Relaxed point defects in LiTa3O8 (P21/c)

Each is one defect in a periodic cell, named by the atoms that it adds and removes. Nearby atoms may have rearranged, and its site needn't be the most stable one. Unless it was free, the lattice is the bulk crystal's, which may come from another functional.

O in place of one Li atom (Li7O65Ta24, charge +3), loosely relaxed in r2SCAN:
96
Lattice="7.4633 -5.0443 0.0059 7.4633 5.0443 0.0059 2.9227 0 14.5844" pbc="T T T"
O 2.568 -0.568 0.527
O 9.955 -0.534 0.584
O 8.549 -3.684 0.722
O 6.114 -2.162 0.713
O 6.15 2.874 0.73
O 7.479 -4.35 0.781
Ta 5.223 1.189 1.063
Li 8.855 1.261 1.15
Ta 12.475 1.363 1.172
O 7.014 0.346 1.438
O 10.872 2.158 1.426
O 3.647 2.178 1.517
O 4.694 -0.41 2.246
O 12.336 -0.371 2.196
O 8.457 3.154 2.246
O 8.521 -1.902 2.355
Ta 6.766 -1.261 2.416
Ta 10.401 -1.324 2.442
Ta 2.856 -1.161 2.466
Ta 6.654 3.556 2.506
O 5.87 -3.019 3.057
O 2.128 0.416 3.211
O 9.674 0.381 3.165
O 5.878 2.036 3.205
O 10.57 -2.158 4.135
O 14.298 -0.391 4.107
O 10.513 2.887 4.074
O 6.796 -0.424 4.179
Ta 9.711 -3.784 4.931
Ta 9.711 1.229 4.864
Ta 13.312 1.224 4.935
O 11.613 0.505 5.035
O 7.961 -2.923 5.052
O 4.136 0.49 5.082
Ta 5.852 1.168 5.078
O 7.96 2.117 5.051
O 5.634 -2.175 5.834
O 9.073 -0.378 5.804
O 9.097 4.683 5.838
O 5.637 2.868 5.874
Li 3.766 -1.3 6.145
Ta 7.449 -1.321 6.187
Li 11.281 -1.271 6.152
Ta 7.449 3.749 6.186
O 13.977 0.338 6.57
O 10.205 -3.014 6.743
O 6.514 0.319 6.664
O 10.202 1.97 6.722
O 7.67 -2.041 7.883
O 7.655 3.043 7.885
O 3.865 -0.367 8.009
O 11.347 -0.402 8.053
Ta 10.415 -3.775 8.425
Ta 10.403 1.245 8.422
Li 14.083 1.232 8.446
Li 6.605 1.268 8.522
O 12.236 2.114 8.718
O 8.749 -4.686 8.783
O 12.2 -2.915 8.83
O 8.753 0.339 8.767
O 9.888 2.879 9.538
O 9.887 -2.159 9.598
Ta 4.543 -1.315 9.619
O 6.232 -0.551 9.568
O 13.694 -0.554 9.616
Ta 8.143 -1.257 9.724
Ta 11.975 -1.241 9.702
Ta 8.155 3.805 9.73
O 3.489 0.333 10.422
O 7.324 -2.904 10.486
O 11.023 0.393 10.48
O 7.295 2.147 10.469
O 8.23 -0.366 11.414
O 15.726 -0.384 11.445
O 11.967 2.93 11.457
O 11.983 -2.161 11.617
Ta 11.047 -3.853 12.08
Ta 7.398 1.262 12.125
Ta 10.975 1.308 12.23
Ta 14.997 1.304 12.171
O 9.372 -3.05 12.333
O 5.606 0.421 12.334
O 9.276 2.02 12.338
O 13.181 0.418 12.37
O 6.843 -2.155 13.101
O 14.215 -2.203 13.169
O 10.841 -0.362 13.176
O 3.346 -0.347 13.205
Ta 5.175 -1.293 13.439
Li 8.976 -1.244 13.414
Ta 12.7 -1.09 13.41
Li 8.914 3.784 13.469
O 11.689 2.153 13.883
O 7.911 0.48 13.971
O 11.497 -2.941 14.13
O 15.374 0.545 14.069

O in place of one Li atom (Li7O65Ta24, charge -1), loosely relaxed in r2SCAN:
96
Lattice="7.4633 -5.0443 0.0059 7.4633 5.0443 0.0059 2.9227 0 14.5844" pbc="T T T"
O 2.553 -0.6 0.549
O 9.931 -0.544 0.574
O 6.192 -2.191 0.729
O 6.162 2.765 0.691
O 14.502 -0.02 0.754
Ta 5.236 1.177 1.105
Li 8.856 1.226 1.11
Ta 12.726 1.247 1.161
O 7.039 0.324 1.452
O 11.077 2.123 1.491
O 3.638 2.151 1.508
O 7.171 -4.349 2.033
O 12.227 -0.419 2.234
O 4.722 -0.42 2.277
O 8.511 3.08 2.267
Ta 6.775 3.748 2.343
O 8.537 -1.908 2.377
Ta 2.953 -1.283 2.416
Ta 6.8 -1.294 2.424
Ta 10.419 -1.34 2.416
O 5.758 -2.856 3.239
O 2.218 0.33 3.242
O 9.678 0.379 3.181
O 5.908 2.124 3.166
O 10.576 -2.158 4.134
O 10.533 2.874 4.116
O 14.255 -0.458 4.236
O 6.834 -0.404 4.186
Ta 9.733 -3.8 4.885
Ta 9.722 1.231 4.858
O 7.977 -2.929 5.04
Ta 13.33 1.224 4.957
Ta 5.881 1.257 4.951
O 4.181 0.526 5.067
O 11.622 0.51 5.081
O 7.978 2.119 5.059
O 9.113 -0.381 5.816
O 9.12 4.682 5.848
O 5.655 -2.181 5.909
O 5.641 2.865 5.912
Li 3.801 -1.287 6.124
Li 11.245 -1.264 6.129
Ta 7.439 -1.27 6.166
Ta 7.445 3.792 6.158
O 6.549 0.363 6.614
O 14.01 0.37 6.641
O 10.221 -3.019 6.731
O 10.208 2.019 6.723
O 7.692 -1.983 7.869
O 7.682 3.069 7.872
O 3.897 -0.339 7.97
O 11.345 -0.327 7.984
Ta 10.474 -3.75 8.423
Li 6.673 1.295 8.45
Ta 10.433 1.301 8.419
Li 14.082 1.319 8.456
O 12.257 -2.835 8.712
O 12.238 2.196 8.715
O 8.795 -4.638 8.776
O 8.77 0.399 8.763
O 9.924 -2.095 9.546
O 6.269 -0.491 9.543
O 13.731 -0.474 9.545
O 9.91 2.953 9.545
Ta 4.562 -1.213 9.647
Ta 12.024 -1.199 9.646
Ta 8.176 -1.229 9.719
Ta 8.174 3.851 9.704
O 7.339 -2.859 10.448
O 11.043 0.443 10.421
O 3.609 0.454 10.389
O 7.336 2.191 10.457
O 12.025 -2.069 11.409
O 8.28 -0.33 11.391
O 15.726 -0.34 11.412
O 12.023 2.943 11.409
Ta 7.436 1.314 12.136
Ta 11.047 -3.721 12.191
Ta 11.056 1.308 12.2
Ta 14.876 1.309 12.17
O 9.333 -3.019 12.312
O 5.699 0.44 12.304
O 13.137 0.416 12.294
O 9.344 2.03 12.316
O 6.816 -2.093 13.035
O 3.368 -0.359 13.024
O 14.304 -2.127 13.109
O 10.827 -0.32 13.148
Li 8.98 -1.253 13.43
Ta 5.153 -1.21 13.431
Ta 12.616 -1.24 13.448
Li 8.939 3.794 13.369
O 11.702 -2.846 13.815
O 11.723 2.187 13.863
O 7.925 0.495 13.978
O 15.272 0.609 14.002

O in place of one Li atom (Li7O65Ta24, charge -3), loosely relaxed in r2SCAN:
96
Lattice="7.4633 -5.0443 0.0059 7.4633 5.0443 0.0059 2.9227 0 14.5844" pbc="T T T"
O 3.326 -0.28 0.547
O 9.891 -0.517 0.558
O 6.087 -2.181 0.725
O 6.165 2.747 0.802
O 8.749 3.797 1.039
Ta 5.109 1.045 1.123
Li 8.885 1.182 1.127
Ta 12.68 1.186 1.174
O 6.985 0.299 1.432
O 14.361 0.292 1.527
O 10.984 2.122 1.5
O 3.639 2.18 1.488
O 8.48 -1.955 2.312
Ta 2.848 -1.285 2.33
O 12.035 -0.384 2.263
Ta 7.013 3.616 2.316
Ta 10.382 -1.354 2.436
Ta 6.753 -1.316 2.413
O 4.755 -0.432 2.458
O 8.626 2.664 2.994
O 5.822 -2.978 3.136
O 2.101 0.31 3.219
O 9.573 0.316 3.174
O 5.898 2.086 3.197
O 10.515 -2.203 4.136
O 14.233 -0.478 4.148
O 6.824 -0.416 4.196
O 10.724 2.955 4.158
Ta 9.606 1.46 4.648
Ta 9.666 -3.848 4.879
Ta 5.811 1.246 4.948
Ta 13.237 1.202 4.897
O 7.956 -2.926 5.032
O 11.516 0.555 4.994
O 4.098 0.516 5.091
O 7.833 2.068 5.25
O 5.647 -2.204 5.831
O 9.071 -0.29 5.765
O 9.008 4.66 5.838
O 5.525 2.872 5.899
Li 3.861 -1.313 6.025
Li 11.073 -1.17 6.024
Ta 7.47 -1.229 6.101
Ta 7.325 3.782 6.173
O 6.449 0.314 6.619
O 13.891 0.37 6.604
O 10.132 -3.014 6.735
O 10.144 2.042 6.653
O 7.66 -1.958 7.846
O 7.586 3.101 7.896
O 3.84 -0.301 7.969
O 11.3 -0.305 7.958
Ta 10.399 1.344 8.334
Ta 10.413 -3.723 8.419
Li 6.577 1.321 8.408
Li 14.052 1.334 8.383
O 12.199 -2.813 8.711
O 8.742 0.439 8.736
O 12.196 2.23 8.667
O 8.742 -4.613 8.775
O 9.882 -2.057 9.541
O 6.219 -0.459 9.526
O 13.679 -0.447 9.543
O 9.868 2.983 9.493
Ta 4.513 -1.194 9.642
Ta 11.969 -1.163 9.646
Ta 8.129 -1.185 9.662
Ta 8.125 3.862 9.737
O 3.583 0.461 10.437
O 11.034 0.472 10.401
O 7.332 -2.804 10.483
O 7.305 2.217 10.484
O 8.246 -0.292 11.345
O 12.011 -2.082 11.395
O 15.693 -0.279 11.389
O 11.993 2.984 11.371
Ta 11.069 -3.721 12.238
Ta 7.447 1.312 12.175
Ta 11.057 1.393 12.173
Ta 14.87 1.399 12.209
O 9.36 2.14 12.242
O 9.35 -3.01 12.343
O 13.174 0.438 12.281
O 5.712 0.432 12.471
O 6.722 -2.111 13.127
O 14.289 -2.115 13.122
O 10.841 -0.284 13.084
O 3.392 -0.308 13.202
Ta 12.619 -1.184 13.432
Li 9.122 -1.202 13.522
Li 8.968 3.775 13.547
O 11.684 -2.781 13.83
Ta 5.127 -1.121 13.785
O 11.768 2.147 13.824
O 8.19 0.601 13.88
O 15.37 0.532 14.008

O in place of one Li atom (Li7O65Ta24, charge +2, atomic moments summing to 0.9 μB), loosely relaxed in r2SCAN:
96
Lattice="7.4633 -5.0443 0.0059 7.4633 5.0443 0.0059 2.9227 0 14.5844" pbc="T T T"
O 2.574 -0.621 0.532
O 9.943 -0.546 0.58
O 6.1 -2.104 0.718
O 6.171 2.891 0.715
O 8.476 -3.719 0.763
O 7.38 -4.422 0.927
Ta 5.244 1.214 1.066
Ta 12.543 1.378 1.147
Li 8.887 1.27 1.161
O 7.035 0.377 1.442
O 10.923 2.148 1.458
O 3.668 2.196 1.52
O 12.351 -0.352 2.188
O 4.704 -0.367 2.264
O 8.483 3.142 2.263
O 8.545 -1.852 2.386
Ta 10.422 -1.305 2.445
Ta 2.897 -1.163 2.447
Ta 6.791 -1.248 2.401
Ta 6.694 3.602 2.481
O 5.893 -2.991 3.07
O 2.145 0.411 3.212
O 9.706 0.406 3.17
O 5.906 2.08 3.196
O 10.586 -2.148 4.138
O 14.319 -0.378 4.106
O 10.537 2.897 4.084
O 6.808 -0.404 4.179
Ta 9.722 -3.78 4.914
Ta 13.331 1.24 4.927
Ta 9.731 1.252 4.862
O 11.633 0.516 5.042
O 7.977 -2.912 5.051
O 4.153 0.511 5.077
Ta 5.87 1.188 5.055
O 7.976 2.128 5.054
O 5.646 -2.164 5.832
O 9.09 -0.368 5.802
O 9.111 4.688 5.836
O 5.651 2.885 5.865
Li 3.78 -1.291 6.143
Ta 7.462 -1.298 6.178
Li 11.287 -1.265 6.157
Ta 7.458 3.764 6.183
O 13.992 0.353 6.57
O 10.211 -3.021 6.746
O 6.525 0.338 6.655
O 10.212 1.97 6.732
O 7.67 -2.028 7.873
O 7.654 3.045 7.879
O 3.863 -0.378 8
O 11.345 -0.411 8.057
Ta 10.418 -3.791 8.425
Ta 10.407 1.232 8.427
Li 14.077 1.238 8.45
Li 6.605 1.263 8.521
O 12.226 2.112 8.719
O 8.744 -4.692 8.783
O 12.199 -2.921 8.825
O 8.748 0.335 8.772
O 9.878 2.871 9.542
O 9.88 -2.164 9.59
Ta 4.535 -1.315 9.629
O 6.226 -0.557 9.565
O 13.685 -0.568 9.618
Ta 8.137 -1.268 9.727
Ta 11.968 -1.261 9.722
Ta 8.149 3.796 9.73
O 3.493 0.331 10.414
O 7.305 -2.918 10.466
O 11.012 0.381 10.477
O 7.288 2.136 10.468
O 8.216 -0.375 11.414
O 15.707 -0.399 11.441
O 11.97 2.894 11.437
O 11.957 -2.175 11.604
Ta 11.005 -3.884 12.114
Ta 7.377 1.257 12.132
Ta 10.967 1.294 12.23
Ta 14.944 1.288 12.167
O 9.33 -3.069 12.299
O 5.604 0.403 12.332
O 9.268 2.012 12.333
O 13.152 0.37 12.382
O 6.814 -2.166 13.077
O 3.332 -0.395 13.149
O 14.184 -2.217 13.166
O 10.801 -0.37 13.174
Ta 5.145 -1.292 13.442
Li 8.954 -1.252 13.413
Ta 12.636 -1.146 13.43
Li 8.923 3.799 13.458
O 11.683 2.134 13.882
O 7.906 0.493 13.979
O 15.364 0.554 14.048
O 11.424 -2.972 14.097

O in place of one Li atom (Li7O65Ta24, charge -2, atomic moments summing to 0.9 μB), loosely relaxed in r2SCAN:
96
Lattice="7.4633 -5.0443 0.0059 7.4633 5.0443 0.0059 2.9227 0 14.5844" pbc="T T T"
O 3.163 -0.268 0.475
O 9.904 -0.513 0.57
O 6.081 -2.165 0.719
O 6.163 2.816 0.754
O 8.765 3.863 1.011
Ta 5.166 1.144 1.135
Li 8.862 1.15 1.152
Ta 12.655 1.217 1.161
O 7.002 0.329 1.444
O 14.373 0.38 1.522
O 10.971 2.148 1.502
O 3.624 2.19 1.485
O 8.482 -1.921 2.331
Ta 2.835 -1.252 2.313
O 12.103 -0.409 2.261
Ta 6.892 3.724 2.326
Ta 6.745 -1.303 2.398
Ta 10.384 -1.344 2.44
O 4.724 -0.409 2.372
O 8.513 2.737 2.801
O 5.799 -2.945 3.158
O 2.104 0.329 3.22
O 9.618 0.356 3.18
O 5.84 2.11 3.164
O 10.517 -2.181 4.142
O 10.618 2.943 4.133
O 6.808 -0.406 4.183
O 14.237 -0.44 4.158
Ta 9.679 1.378 4.743
Ta 9.672 -3.833 4.885
Ta 13.275 1.228 4.92
Ta 5.824 1.253 4.921
O 7.95 -2.921 5.04
O 11.559 0.541 5.036
O 4.117 0.525 5.07
O 7.894 2.099 5.153
O 9.087 -0.321 5.791
O 9.04 4.669 5.84
O 5.637 -2.18 5.854
O 5.571 2.878 5.883
Li 3.83 -1.295 6.037
Ta 7.454 -1.224 6.122
Li 11.11 -1.208 6.061
Ta 7.36 3.779 6.175
O 6.481 0.353 6.604
O 13.936 0.372 6.613
O 10.156 -3.027 6.738
O 10.179 2.031 6.692
O 7.659 -1.954 7.852
O 7.621 3.08 7.885
O 3.862 -0.324 7.994
O 11.318 -0.317 7.973
Ta 10.427 -3.744 8.426
Li 6.591 1.31 8.414
Ta 10.421 1.324 8.379
Li 14.058 1.33 8.412
O 12.215 -2.832 8.712
O 12.213 2.214 8.722
O 8.756 -4.634 8.779
O 8.756 0.424 8.758
O 9.89 -2.077 9.542
O 6.231 -0.474 9.547
O 13.696 -0.473 9.547
O 9.884 2.965 9.53
Ta 4.526 -1.199 9.675
Ta 8.145 -1.198 9.682
Ta 11.988 -1.191 9.65
Ta 8.14 3.848 9.739
O 3.58 0.455 10.439
O 11.04 0.454 10.412
O 7.33 -2.833 10.468
O 7.311 2.198 10.483
O 12.009 -2.088 11.404
O 8.252 -0.321 11.372
O 15.704 -0.312 11.405
O 11.996 2.992 11.445
Ta 11.058 -3.721 12.24
Ta 7.425 1.296 12.166
Ta 11.043 1.346 12.182
Ta 14.87 1.368 12.187
O 9.337 -3.019 12.337
O 13.166 0.418 12.29
O 9.346 2.084 12.269
O 5.693 0.415 12.403
O 6.741 -2.124 13.103
O 14.285 -2.131 13.121
O 10.83 -0.312 13.104
O 3.363 -0.324 13.181
Ta 12.62 -1.204 13.447
Li 9.079 -1.215 13.502
Li 8.935 3.793 13.485
Ta 5.101 -1.188 13.651
O 11.687 -2.803 13.835
O 11.751 2.11 13.85
O 8.115 0.584 13.929
O 15.358 0.538 14.012

O in place of one Ta atom (Li8O65Ta23, charge +1, atomic moments summing to 1.7 μB), loosely relaxed in r2SCAN:
96
Lattice="7.4633 -5.0443 0.0059 7.4633 5.0443 0.0059 2.9227 0 14.5844" pbc="T T T"
O 6.139 -2.274 0.337
O 2.466 -0.557 0.587
O 9.916 -0.521 0.588
O 6.164 2.738 0.766
Li 8.859 -3.966 1.04
Li 9.151 1.326 1.107
Ta 5.015 1.25 1.21
Ta 12.779 1.291 1.258
O 10.864 -2.894 1.423
O 14.519 0.231 1.433
O 7.336 0.125 1.459
O 11.04 2.108 1.493
O 7.193 -1.079 1.938
O 8.246 -1.786 2.194
O 12.192 -0.504 2.256
O 4.636 -0.355 2.255
O 8.558 2.947 2.271
Ta 2.997 -1.31 2.443
Ta 10.459 -1.155 2.414
Ta 6.863 3.658 2.384
O 5.786 -3.165 3.084
O 5.847 1.974 3.127
O 2.066 0.307 3.18
O 9.565 0.367 3.187
O 10.386 -2.206 3.987
O 10.528 2.862 4.145
O 14.261 -0.495 4.164
O 6.887 -0.433 4.258
Ta 9.656 -3.847 4.859
Ta 13.316 1.218 4.863
Ta 9.701 1.253 4.935
O 4.118 0.504 5.026
Ta 5.823 1.229 4.993
O 7.925 -2.977 5.067
O 11.59 0.493 5.053
O 7.929 2.09 5.063
O 5.62 -2.134 5.761
O 9.058 -0.392 5.798
O 9.079 4.639 5.834
O 5.584 2.863 5.875
Li 3.75 -1.272 6.148
Ta 7.405 -1.306 6.197
Li 11.252 -1.245 6.219
Ta 7.397 3.78 6.186
O 6.48 0.329 6.648
O 13.952 0.347 6.597
O 10.19 -3.041 6.701
O 10.172 1.988 6.746
O 7.637 -2.013 7.908
O 7.638 3.059 7.886
O 3.865 -0.333 8.001
O 11.33 -0.335 8.025
Ta 10.423 -3.742 8.415
Li 6.616 1.284 8.486
Ta 10.41 1.289 8.473
Li 14.05 1.282 8.469
O 12.216 -2.849 8.743
O 12.213 2.198 8.737
O 8.762 -4.65 8.78
O 8.753 0.379 8.792
O 9.893 -2.103 9.56
O 6.243 -0.499 9.581
O 13.702 -0.491 9.577
O 9.883 2.941 9.569
Ta 4.533 -1.21 9.665
Ta 11.998 -1.216 9.679
Ta 8.147 3.846 9.733
Ta 8.14 -1.236 9.755
O 3.572 0.443 10.439
O 7.326 -2.87 10.514
O 11.034 0.443 10.457
O 7.321 2.187 10.503
O 8.267 -0.336 11.437
O 15.724 -0.342 11.429
O 12.01 -2.07 11.479
O 12.001 2.968 11.458
Ta 11.042 -3.749 12.213
Ta 7.442 1.323 12.179
Ta 11.045 1.324 12.232
Ta 14.907 1.294 12.214
O 9.347 -3.009 12.321
O 5.696 0.435 12.352
O 13.159 0.414 12.365
O 9.337 2.033 12.361
O 6.815 -2.122 13.099
O 14.291 -2.117 13.145
O 3.363 -0.326 13.16
O 10.816 -0.314 13.187
Li 8.947 -1.147 13.292
Ta 5.163 -1.227 13.443
Ta 12.601 -1.249 13.441
Li 8.99 3.807 13.517
O 11.705 -2.869 13.905
O 11.723 2.181 13.895
O 7.922 0.54 14.07
O 15.443 0.572 14.073

O in place of one Ta atom (Li8O65Ta23, charge +3, atomic moments summing to 3.3 μB), loosely relaxed in r2SCAN:
96
Lattice="7.4633 -5.0443 0.0059 7.4633 5.0443 0.0059 2.9227 0 14.5844" pbc="T T T"
O 9.429 -0.608 0.544
O 6.107 -2.143 0.627
O 2.466 -0.568 0.569
O 6.021 2.91 0.741
Ta 5.304 1.184 1.048
Ta 12.695 1.335 1.06
Li 9.027 -3.66 1.155
Li 8.938 1.208 1.228
O 7.043 0.35 1.409
O 3.482 1.878 1.42
O 14.28 0.276 1.514
O 10.987 2.075 1.556
O 8.522 -1.987 2.129
O 4.727 -0.431 2.231
O 8.528 3.064 2.259
Ta 2.976 -1.27 2.389
Ta 6.81 -1.272 2.374
Ta 6.821 3.672 2.447
O 12.051 -0.528 2.485
O 10.914 -1.195 2.82
O 5.875 -2.925 3.11
O 9.457 0.636 3.148
O 2.197 0.424 3.15
O 5.85 2.065 3.158
O 10.998 -1.803 3.922
O 6.838 -0.414 4.124
O 10.513 2.905 4.113
O 14.289 -0.426 4.178
Ta 5.88 1.2 4.941
Ta 13.333 1.232 4.895
Ta 9.639 -3.999 4.965
O 8.028 -2.915 4.969
O 4.132 0.571 5.004
O 11.609 0.562 5.02
Ta 9.717 1.35 5.011
O 7.921 2.14 5.099
O 9.138 -0.393 5.663
O 5.696 -2.168 5.823
O 9.067 4.594 5.83
O 5.581 2.85 5.895
Ta 7.474 -1.297 6.146
Ta 7.294 3.731 6.238
Li 3.916 -1.314 6.254
Li 11.284 -1.215 6.259
O 6.549 0.322 6.579
O 13.974 0.385 6.596
O 10.207 -3.031 6.661
O 10.202 2.052 6.787
O 7.714 -1.996 7.838
O 7.626 3.036 7.906
O 3.891 -0.335 7.991
O 11.345 -0.321 8.016
Ta 10.436 -3.751 8.404
Li 6.631 1.27 8.505
Ta 10.421 1.299 8.518
Li 14.059 1.303 8.478
O 12.224 -2.85 8.718
O 12.222 2.198 8.744
O 8.773 -4.667 8.752
O 8.757 0.382 8.762
O 9.902 -2.123 9.541
O 6.267 -0.505 9.547
Ta 12.001 -1.214 9.645
O 13.708 -0.496 9.572
O 9.887 2.944 9.582
Ta 4.556 -1.207 9.667
Ta 8.163 -1.24 9.715
Ta 8.157 3.853 9.751
O 7.299 -2.879 10.443
O 3.562 0.433 10.399
O 11.016 0.428 10.449
O 7.299 2.186 10.485
O 8.279 -0.366 11.403
O 15.718 -0.353 11.443
O 11.979 -2.095 11.46
O 11.998 2.938 11.451
Ta 7.417 1.257 12.119
Ta 14.841 1.304 12.139
Ta 10.972 -3.815 12.205
Ta 11.03 1.325 12.229
O 9.284 -3.054 12.329
O 5.671 0.38 12.304
O 13.124 0.369 12.314
O 9.319 2.012 12.318
O 6.803 -2.153 13.11
O 3.315 -0.385 13.14
O 14.291 -2.185 13.188
O 10.816 -0.341 13.204
Ta 12.578 -1.356 13.287
Li 8.945 -1.252 13.344
Ta 5.134 -1.252 13.439
Li 8.89 3.806 13.418
O 11.679 -2.948 13.832
O 11.698 2.157 13.895
O 7.958 0.475 13.958
O 15.28 0.505 14.028

O in place of one Ta atom (Li8O65Ta23, charge -1), loosely relaxed in r2SCAN:
96
Lattice="7.4633 -5.0443 0.0059 7.4633 5.0443 0.0059 2.9227 0 14.5844" pbc="T T T"
O 6.169 -2.17 0.426
O 2.455 -0.539 0.574
O 9.91 -0.522 0.584
O 6.174 2.74 0.745
Li 8.882 -3.935 1.08
Li 9.155 1.323 1.141
Ta 5.037 1.244 1.213
Ta 12.858 1.428 1.195
O 10.893 -2.889 1.409
O 14.527 0.271 1.409
O 7.312 0.134 1.53
O 11.045 2.145 1.469
O 7.139 -1.08 2.015
O 8.23 -1.763 2.24
O 12.205 -0.523 2.262
O 4.613 -0.336 2.266
O 8.54 2.969 2.26
Ta 10.48 -1.147 2.413
Ta 6.833 3.695 2.366
Ta 2.989 -1.33 2.457
O 5.742 -3.182 3.093
O 5.841 2.004 3.107
O 2.055 0.318 3.158
O 9.61 0.388 3.184
O 10.392 -2.204 3.981
O 14.269 -0.494 4.151
O 10.541 2.858 4.15
O 6.866 -0.361 4.36
Ta 9.653 -3.866 4.851
Ta 5.85 1.141 4.919
Ta 9.698 1.206 4.944
Ta 13.306 1.223 4.875
O 7.92 -2.964 5.037
O 4.1 0.493 5.008
O 11.594 0.468 5.065
O 7.969 2.098 5.063
O 5.594 -2.207 5.849
O 9.055 4.648 5.812
O 9.112 -0.396 5.864
O 5.623 2.84 5.859
Li 3.762 -1.295 6.122
Ta 7.356 -1.232 6.095
Li 11.269 -1.272 6.184
Ta 7.356 3.739 6.176
O 13.958 0.324 6.599
O 10.195 -3.046 6.703
O 6.458 0.357 6.699
O 10.187 2.002 6.751
O 7.622 -1.957 7.881
O 7.641 3.048 7.896
O 3.858 -0.345 7.998
O 11.334 -0.337 8.024
Ta 10.427 -3.746 8.404
Li 14.039 1.301 8.381
Li 6.607 1.28 8.462
Ta 10.403 1.284 8.463
O 12.22 -2.853 8.744
O 8.764 -4.649 8.776
O 8.764 0.39 8.812
O 12.215 2.191 8.752
O 9.896 -2.106 9.543
O 6.224 -0.487 9.587
O 13.697 -0.494 9.57
O 9.883 2.944 9.567
Ta 8.11 -1.287 9.692
Ta 4.526 -1.217 9.669
Ta 11.99 -1.217 9.676
Ta 8.137 3.841 9.722
O 3.571 0.439 10.439
O 7.346 -2.867 10.533
O 11.038 0.438 10.459
O 7.323 2.192 10.511
O 8.249 -0.339 11.405
O 15.716 -0.342 11.418
O 12.009 -2.078 11.469
O 11.995 2.961 11.46
Ta 11.05 -3.749 12.218
Ta 7.463 1.276 12.167
Ta 11.05 1.304 12.237
O 9.356 -3.016 12.316
Ta 14.923 1.27 12.27
O 5.692 0.426 12.353
O 13.15 0.41 12.356
O 9.344 2.025 12.356
O 6.811 -2.124 13.104
O 14.287 -2.136 13.135
O 3.352 -0.333 13.155
O 10.821 -0.329 13.173
Li 8.972 -1.183 13.344
Ta 12.626 -1.256 13.448
Ta 5.155 -1.23 13.453
Li 8.963 3.798 13.546
O 11.714 -2.874 13.897
O 11.723 2.172 13.9
O 7.937 0.534 14.064
O 15.4 0.544 14.059

O in place of one Ta atom (Li8O65Ta23, charge -3), loosely relaxed in r2SCAN:
96
Lattice="7.4633 -5.0443 0.0059 7.4633 5.0443 0.0059 2.9227 0 14.5844" pbc="T T T"
O 6.175 -2.072 0.602
O 2.42 -0.561 0.569
O 9.851 -0.623 0.663
O 6.245 2.725 0.708
O 7.032 0.109 1.215
Ta 5.235 1.12 1.166
Li 8.856 -3.849 1.275
Li 8.921 1.129 1.271
Ta 12.78 1.269 1.349
O 14.565 0.277 1.409
O 3.642 2.126 1.439
O 11.02 2.053 1.445
O 7.093 -1.298 1.505
O 12.236 -0.494 2.181
O 4.566 -0.385 2.221
O 8.52 2.938 2.264
Ta 2.978 -1.385 2.44
Ta 6.809 3.697 2.368
Ta 10.388 -1.424 2.524
O 8.936 -2.533 2.884
O 5.755 -3.176 3.141
O 5.889 2.02 3.113
O 2.101 0.173 3.198
O 9.594 0.279 3.202
O 10.573 2.792 4.13
O 14.283 -0.468 4.154
O 10.897 -2.103 4.266
O 6.821 -0.322 4.377
Ta 9.616 -3.62 4.625
Ta 5.788 1.208 4.924
Ta 9.703 1.156 4.885
Ta 13.316 1.257 4.948
O 4.064 0.532 4.985
O 11.601 0.493 5.115
O 8.026 2.131 5.053
O 7.868 -2.93 5.171
O 1.616 -0.251 5.734
O 5.541 -2.175 5.892
O 9.09 -0.398 5.894
O 5.707 2.871 5.89
Li 3.647 -1.197 5.996
Li 11.364 -1.302 6.087
Ta 7.302 -1.15 6.076
Ta 7.495 3.799 6.108
O 13.964 0.323 6.611
O 10.145 -3.018 6.664
O 6.415 0.418 6.727
O 10.162 2.025 6.744
O 7.561 -1.923 7.896
O 7.709 3.109 7.867
O 3.826 -0.318 7.982
O 11.326 -0.309 8.008
Ta 10.394 -3.707 8.336
Li 14.019 1.33 8.341
Li 6.596 1.348 8.436
Ta 10.395 1.312 8.432
O 12.192 -2.833 8.713
O 12.201 2.217 8.746
O 8.739 -4.6 8.777
O 8.753 0.417 8.807
O 9.881 -2.074 9.517
O 6.19 -0.452 9.591
O 13.677 -0.485 9.556
O 9.875 2.971 9.567
Ta 8.087 -1.267 9.661
Ta 4.492 -1.182 9.655
Ta 11.966 -1.205 9.666
Ta 8.128 3.868 9.695
O 3.544 0.455 10.44
O 11.038 0.448 10.454
O 7.314 2.228 10.482
O 7.341 -2.835 10.552
O 11.996 -2.079 11.445
O 8.215 -0.304 11.376
O 15.697 -0.307 11.41
O 11.98 2.968 11.441
Ta 11.037 -3.732 12.209
Ta 7.423 1.297 12.152
Ta 11.042 1.315 12.229
O 9.353 -2.971 12.323
O 5.655 0.444 12.326
Ta 14.916 1.288 12.283
O 9.331 2.03 12.344
O 13.153 0.427 12.402
O 6.803 -2.096 13.112
O 14.264 -2.107 13.12
O 3.328 -0.327 13.136
O 10.816 -0.34 13.132
Li 8.95 -1.178 13.364
Ta 5.129 -1.22 13.452
Ta 12.597 -1.248 13.511
Li 8.986 3.803 13.565
O 11.7 -2.884 13.903
O 11.704 2.179 13.885
O 7.865 0.529 13.981
O 15.455 0.631 14.075
